Relaxed structures from a DFT study of a free-standing (101) film of 8 cation layers cut from polar orthorhombic (Pca21) HfO2; polar axis c, with 1 × (F⁻ added on the positive face and O replaced by F on the negative face) per 36 Å² cell

They can include metastable forms, forms that only their symmetry keeps from distorting, and reference structures, such as a clean host or a free molecule. Many lattices were held, and may come from another functional. Learned potentials proposed many of the starting structures, and made any amorphous part.

A film (2 F, 16 Hf and 31 O atoms), relaxed in r2SCAN+rVV10:
49
Lattice="5.0147 0 0 0 7.2581 0 0 0 29.4" pbc="T T F"
O 1.804 5.953 6.981
F 4.426 1.034 7.43
O 2.022 2.308 7.743
Hf 1.211 4.301 7.92
Hf 1.254 0.384 7.984
O 4.316 3.905 8.135
O 0.49 6.062 9.095
Hf 3.603 2.304 9.314
O 2.734 0.204 9.46
O 2.209 4.031 9.637
O 0.377 1.416 9.738
Hf 3.744 5.569 9.898
O 4.547 3.914 10.723
Hf 1.335 0.341 11.26
O 2.735 2.031 11.281
O 2.278 5.619 11.507
O 4.567 6.629 11.523
Hf 1.33 3.673 11.607
O 0.425 1.959 12.388
O 2.261 0.19 13.187
Hf 3.644 5.701 13.165
Hf 3.661 1.794 13.336
O 2.704 3.681 13.305
O 0.373 4.653 13.271
O 4.59 0.087 14.171
O 4.622 2.701 15.046
Hf 1.316 3.793 14.953
O 2.681 5.575 15.022
O 2.273 1.807 15.119
Hf 1.307 7.202 15.19
O 0.339 5.445 15.91
Hf 3.635 1.939 16.74
O 2.298 3.703 16.791
O 0.357 0.808 16.92
Hf 3.658 5.297 16.959
O 2.738 7.21 16.98
O 4.622 3.535 17.668
Hf 1.383 0.094 18.609
O 2.611 1.925 18.641
O 2.21 5.328 18.704
O 4.72 6.065 18.744
Hf 1.186 3.444 18.922
O 0.32 1.538 19.595
Hf 3.498 5.397 20.229
O 2.76 0.035 20.437
O 4.864 3.909 20.424
Hf 3.664 2.038 20.583
O 2.419 3.669 20.645
F 4.021 1.651 22.419

A film (2 F, 16 Hf and 31 O atoms), relaxed in r2SCAN+rVV10:
49
Lattice="5.0147 0 0 0 7.2581 0 0 0 30.1" pbc="T T F"
F 0.462 0.391 7.01
O 2.628 5.727 8.372
O 2.29 2.142 8.502
Hf 1.47 0.201 8.649
Hf 1.404 4.055 8.584
O 4.567 3.482 8.755
O 0.387 5.878 9.386
Hf 3.694 2.249 10.144
O 0.398 1.173 10.229
O 2.801 0.212 10.318
O 2.224 3.92 10.348
Hf 3.698 5.549 10.359
O 4.578 3.905 11.318
Hf 1.364 0.321 11.961
O 2.723 2.055 12.051
O 2.292 5.607 12.143
O 4.646 6.536 12.093
Hf 1.326 3.702 12.302
O 0.383 1.947 12.971
Hf 3.678 5.709 13.764
O 2.3 0.184 13.863
Hf 3.674 1.806 14.025
O 2.723 3.702 13.996
O 0.382 4.637 13.955
O 4.652 0.078 14.783
Hf 1.358 3.812 15.639
O 4.672 2.692 15.717
O 2.732 5.592 15.682
O 2.31 1.809 15.797
Hf 1.343 7.2 15.856
O 0.387 5.458 16.59
Hf 3.678 1.948 17.417
O 2.346 3.713 17.464
O 0.391 0.806 17.587
Hf 3.695 5.312 17.623
O 2.777 7.22 17.656
O 4.669 3.545 18.333
Hf 1.42 0.102 19.28
O 2.648 1.936 19.315
O 2.251 5.337 19.375
O 4.761 6.072 19.418
Hf 1.224 3.455 19.598
O 0.355 1.548 20.262
Hf 3.537 5.407 20.901
O 2.796 0.044 21.111
O 4.901 3.916 21.098
Hf 3.702 2.046 21.257
O 2.458 3.678 21.321
F 4.075 1.656 23.09

A film (2 F, 16 Hf and 31 O atoms), relaxed in r2SCAN+rVV10:
49
Lattice="5.0147 0 0 0 7.2581 0 0 0 29.1" pbc="T T F"
O 1.819 5.953 7.01
F 4.445 1.037 7.456
O 2.04 2.31 7.776
Hf 1.27 0.385 8.015
Hf 1.229 4.303 7.953
O 4.333 3.907 8.164
O 0.508 6.063 9.128
Hf 3.621 2.306 9.342
O 2.751 0.204 9.492
O 2.228 4.033 9.67
O 0.392 1.414 9.766
Hf 3.762 5.57 9.933
O 4.567 3.915 10.754
Hf 1.352 0.341 11.29
O 2.752 2.034 11.311
O 2.297 5.618 11.542
Hf 1.348 3.676 11.642
O 4.585 6.629 11.558
O 0.442 1.957 12.411
O 2.28 0.19 13.214
Hf 3.659 5.701 13.205
O 2.724 3.68 13.344
O 0.395 4.658 13.31
Hf 3.678 1.789 13.353
O 4.61 0.086 14.203
Hf 1.342 3.802 14.993
O 4.657 2.684 15.055
O 2.701 5.587 15.063
O 2.292 1.8 15.151
Hf 1.321 7.194 15.23
O 0.355 5.441 15.963
Hf 3.684 1.931 16.725
O 2.349 3.719 16.807
O 0.367 0.769 16.952
Hf 3.679 5.297 17.043
O 2.764 7.208 17.047
O 4.68 3.5 17.66
O 2.629 1.993 18.628
Hf 1.388 0.027 18.661
O 2.273 5.312 18.802
O 4.777 5.984 18.857
Hf 1.193 3.534 18.957
O 0.329 1.492 19.607
O 2.701 0.11 20.4
Hf 3.586 1.968 20.373
O 4.841 3.772 20.424
Hf 3.599 5.365 20.468
O 2.427 3.597 20.748
F 4.379 6.09 22.09
